Relaxed structures: HgGa4As4S

In HgGa4As4S, every Ga atom was replaced by Al, Sc or In. Each began in the structure of HgGa4As4S, and the atoms and the lattice relaxed within its symmetry.

HgGa4As4S (R3m), relaxed in r2SCAN+D3(BJ):
{"group": "R3m", "cell": {"a": 4.003, "c": 49.6}, "sites": [["As", "3a", 0, 0, 0.151], ["As", "3a", 0, 0, 0.5499], ["As", "3a", 0, 0, 0.7522], ["As", "3a", 0, 0, 0.9485], ["Ga", "3a", 0, 0, 0.2003], ["Ga", "3a", 0, 0, 0.4029], ["Ga", "3a", 0, 0, 0.5992], ["Ga", "3a", 0, 0, 0.8014], ["Hg", "3a", 0, 0, 0.9996], ["S", "3a", 0, 0, 0.357]]}

HgGa4As4S (R3m), relaxed in HISS:
{"group": "R3m", "cell": {"a": 4.004, "c": 49.545}, "sites": [["As", "3a", 0, 0, 0.0513], ["As", "3a", 0, 0, 0.248], ["As", "3a", 0, 0, 0.4501], ["As", "3a", 0, 0, 0.849], ["Ga", "3a", 0, 0, 0.1987], ["Ga", "3a", 0, 0, 0.4006], ["Ga", "3a", 0, 0, 0.5973], ["Ga", "3a", 0, 0, 0.7997], ["Hg", "3a", 0, 0, 0.0001], ["S", "3a", 0, 0, 0.6433]]}

HgAl4As4S (R3m), relaxed in r2SCAN+D3(BJ):
{"group": "R3m", "cell": {"a": 4.014, "c": 49.534}, "sites": [["Al", "3a", 0, 0, 0.2004], ["Al", "3a", 0, 0, 0.4025], ["Al", "3a", 0, 0, 0.5996], ["Al", "3a", 0, 0, 0.8013], ["As", "3a", 0, 0, 0.151], ["As", "3a", 0, 0, 0.5501], ["As", "3a", 0, 0, 0.7519], ["As", "3a", 0, 0, 0.9485], ["Hg", "3a", 0, 0, 0.9997], ["S", "3a", 0, 0, 0.3571]]}

HgAl4As4S (R3m), relaxed in HSE06:
{"group": "R3m", "cell": {"a": 4.038, "c": 49.721}, "sites": [["Al", "3a", 0, 0, 0.1988], ["Al", "3a", 0, 0, 0.4003], ["Al", "3a", 0, 0, 0.5977], ["Al", "3a", 0, 0, 0.7996], ["As", "3a", 0, 0, 0.0513], ["As", "3a", 0, 0, 0.2483], ["As", "3a", 0, 0, 0.4499], ["As", "3a", 0, 0, 0.8491], ["Hg", "3a", 0, 0, 0], ["S", "3a", 0, 0, 0.6431]]}

HgAl4As4S (R3m), relaxed in HISS:
{"group": "R3m", "cell": {"a": 4.018, "c": 49.503}, "sites": [["Al", "3a", 0, 0, 0.1988], ["Al", "3a", 0, 0, 0.4003], ["Al", "3a", 0, 0, 0.5978], ["Al", "3a", 0, 0, 0.7996], ["As", "3a", 0, 0, 0.0512], ["As", "3a", 0, 0, 0.2483], ["As", "3a", 0, 0, 0.4499], ["As", "3a", 0, 0, 0.8491], ["Hg", "3a", 0, 0, 0], ["S", "3a", 0, 0, 0.6432]]}

HgSc4As4S (R3m), relaxed in PBEsol:
{"group": "R3m", "cell": {"a": 4.265, "c": 51.722}, "sites": [["As", "3a", 0, 0, 0.1509], ["As", "3a", 0, 0, 0.5517], ["As", "3a", 0, 0, 0.75], ["As", "3a", 0, 0, 0.9515], ["Hg", "3a", 0, 0, 0.0009], ["S", "3a", 0, 0, 0.3529], ["Sc", "3a", 0, 0, 0.2015], ["Sc", "3a", 0, 0, 0.3998], ["Sc", "3a", 0, 0, 0.6023], ["Sc", "3a", 0, 0, 0.8006]]}

HgSc4As4S (R3m), relaxed in r2SCAN+D3(BJ):
{"group": "R3m", "cell": {"a": 4.279, "c": 51.96}, "sites": [["As", "3a", 0, 0, 0.0486], ["As", "3a", 0, 0, 0.2498], ["As", "3a", 0, 0, 0.4483], ["As", "3a", 0, 0, 0.849], ["Hg", "3a", 0, 0, 0.9995], ["S", "3a", 0, 0, 0.6469], ["Sc", "3a", 0, 0, 0.1994], ["Sc", "3a", 0, 0, 0.3978], ["Sc", "3a", 0, 0, 0.6001], ["Sc", "3a", 0, 0, 0.7986]]}

HgSc4As4S (R3m), relaxed in HSE06:
{"group": "R3m", "cell": {"a": 4.307, "c": 52.23}, "sites": [["As", "3a", 0, 0, 0.1509], ["As", "3a", 0, 0, 0.5517], ["As", "3a", 0, 0, 0.7501], ["As", "3a", 0, 0, 0.9515], ["Hg", "3a", 0, 0, 0.0006], ["S", "3a", 0, 0, 0.3531], ["Sc", "3a", 0, 0, 0.2014], ["Sc", "3a", 0, 0, 0.3998], ["Sc", "3a", 0, 0, 0.6023], ["Sc", "3a", 0, 0, 0.8006]]}

HgSc4As4S (R3m), relaxed in HISS:
{"group": "R3m", "cell": {"a": 4.3, "c": 52.146}, "sites": [["As", "3a", 0, 0, 0.1509], ["As", "3a", 0, 0, 0.5519], ["As", "3a", 0, 0, 0.7499], ["As", "3a", 0, 0, 0.9517], ["Hg", "3a", 0, 0, 0.0007], ["S", "3a", 0, 0, 0.3528], ["Sc", "3a", 0, 0, 0.2015], ["Sc", "3a", 0, 0, 0.3996], ["Sc", "3a", 0, 0, 0.6025], ["Sc", "3a", 0, 0, 0.8005]]}

HgIn4As4S (R3m), relaxed in r2SCAN+D3(BJ):
{"group": "R3m", "cell": {"a": 4.283, "c": 52.262}, "sites": [["As", "3a", 0, 0, 0.1508], ["As", "3a", 0, 0, 0.5514], ["As", "3a", 0, 0, 0.7502], ["As", "3a", 0, 0, 0.9518], ["Hg", "3a", 0, 0, 0.0007], ["In", "3a", 0, 0, 0.2013], ["In", "3a", 0, 0, 0.4004], ["In", "3a", 0, 0, 0.602], ["In", "3a", 0, 0, 0.8006], ["S", "3a", 0, 0, 0.3528]]}

HgIn4As4S (R3m), relaxed in HSE06:
{"group": "R3m", "cell": {"a": 4.303, "c": 52.501}, "sites": [["As", "3a", 0, 0, 0.0482], ["As", "3a", 0, 0, 0.2498], ["As", "3a", 0, 0, 0.4486], ["As", "3a", 0, 0, 0.8492], ["Hg", "3a", 0, 0, 0.9992], ["In", "3a", 0, 0, 0.1994], ["In", "3a", 0, 0, 0.398], ["In", "3a", 0, 0, 0.5997], ["In", "3a", 0, 0, 0.7987], ["S", "3a", 0, 0, 0.6471]]}

HgIn4As4S (R3m), relaxed in HISS:
{"group": "R3m", "cell": {"a": 4.27, "c": 52.173}, "sites": [["As", "3a", 0, 0, 0.0482], ["As", "3a", 0, 0, 0.2498], ["As", "3a", 0, 0, 0.4486], ["As", "3a", 0, 0, 0.8492], ["Hg", "3a", 0, 0, 0.9993], ["In", "3a", 0, 0, 0.1994], ["In", "3a", 0, 0, 0.3981], ["In", "3a", 0, 0, 0.5996], ["In", "3a", 0, 0, 0.7988], ["S", "3a", 0, 0, 0.6471]]}

HgAl4As4S (R3m), held on the lattice of HgGa4As4S, relaxed in r2SCAN+D3(BJ):
{"group": "R3m", "cell": {"a": 4.003, "c": 49.603}, "sites": [["Al", "3a", 0, 0, 0.2004], ["Al", "3a", 0, 0, 0.4025], ["Al", "3a", 0, 0, 0.5995], ["Al", "3a", 0, 0, 0.8013], ["As", "3a", 0, 0, 0.151], ["As", "3a", 0, 0, 0.5501], ["As", "3a", 0, 0, 0.7519], ["As", "3a", 0, 0, 0.9486], ["Hg", "3a", 0, 0, 0.9996], ["S", "3a", 0, 0, 0.3571]]}

HgAl4As4S (R3m), held on the lattice of HgGa4As4S, relaxed in HSE06:
{"group": "R3m", "cell": {"a": 4.036, "c": 49.873}, "sites": [["Al", "3a", 0, 0, 0.2004], ["Al", "3a", 0, 0, 0.4023], ["Al", "3a", 0, 0, 0.5996], ["Al", "3a", 0, 0, 0.8012], ["As", "3a", 0, 0, 0.151], ["As", "3a", 0, 0, 0.5501], ["As", "3a", 0, 0, 0.7518], ["As", "3a", 0, 0, 0.9488], ["Hg", "3a", 0, 0, 0.9999], ["S", "3a", 0, 0, 0.357]]}

HgAl4As4S (R3m), held on the lattice of HgGa4As4S, relaxed in HISS:
{"group": "R3m", "cell": {"a": 4.003, "c": 49.547}, "sites": [["Al", "3a", 0, 0, 0.1988], ["Al", "3a", 0, 0, 0.4003], ["Al", "3a", 0, 0, 0.5978], ["Al", "3a", 0, 0, 0.7996], ["As", "3a", 0, 0, 0.0511], ["As", "3a", 0, 0, 0.2483], ["As", "3a", 0, 0, 0.4498], ["As", "3a", 0, 0, 0.849], ["Hg", "3a", 0, 0, 0], ["S", "3a", 0, 0, 0.6432]]}
